Relaxed structures: Pnma LaAsTe(001) on R-3 MgTiO3(0001)

2 cells of LaAsTe(001) on 3 of MgTiO3(0001), with [1-10] along [10-10]; the film is strained by +4.4% and −4.2% in the plane and +0.3% along its normal. The learned potential PET-MAD placed the film on the substrate, for up to three pairs of terminations. DFT then relaxed up to 6 Å on each side of the interface, with the rest of the substrate held and the rest of the film rigid, and the same atoms of each slab alone.

The strained slab of Pnma LaAsTe(001) alone (20 As, 20 La and 20 Te atoms), relaxed in r2SCAN+rVV10:
60
Lattice="0 8.7375 0 -7.5669 -4.3688 0 0 0 38.4" pbc="T T F"
Te -5.273 -0.72 7.094
Te -1.49 1.465 7.094
La -4.489 2.274 7.571
La -0.706 4.458 7.571
As -6.022 4.865 8.289
As -2.239 7.049 8.289
As -7.199 2.624 9.174
As -3.415 4.809 9.174
La -4.808 -1.558 10.37
La -1.025 0.626 10.37
Te -4.081 1.566 10.553
Te -0.298 3.751 10.553
La -6.726 1.771 12.39
La -2.943 3.955 12.39
Te -6.028 4.934 12.428
Te -2.244 7.118 12.428
As -5.315 -0.596 13.606
As -1.532 1.589 13.606
As -4.12 1.558 14.4
As -0.337 3.742 14.4
La -6.494 -2.989 15.624
La -2.711 -0.804 15.624
Te -7.195 2.584 15.582
Te -3.411 4.768 15.582
Te -5.302 -0.691 17.625
Te -1.518 1.493 17.625
La -4.604 2.471 17.582
La -0.821 4.655 17.582
As -6.009 4.837 18.806
As -2.225 7.021 18.806
As -7.213 2.682 19.601
As -3.429 4.866 19.601
La -4.838 -1.505 20.819
La -1.054 0.68 20.819
Te -4.137 1.66 20.778
Te -0.353 3.844 20.778
La -6.726 1.771 22.784
La -2.943 3.955 22.784
Te -6.028 4.934 22.822
Te -2.244 7.118 22.822
As -5.315 -0.596 24
As -1.532 1.589 24
As -4.12 1.558 24.794
As -0.337 3.742 24.794
La -6.494 -2.989 26.018
La -2.711 -0.804 26.018
Te -7.195 2.584 25.976
Te -3.411 4.768 25.976
Te -5.366 -0.589 27.845
Te -1.582 1.595 27.845
La -4.636 2.516 28.069
La -0.853 4.7 28.069
As -5.992 4.858 29.278
As -2.208 7.043 29.278
As -7.223 2.663 30.13
As -3.44 4.847 30.13
La -4.954 -1.31 30.817
La -1.171 0.874 30.817
Te -4.133 1.63 31.395
Te -0.349 3.815 31.395
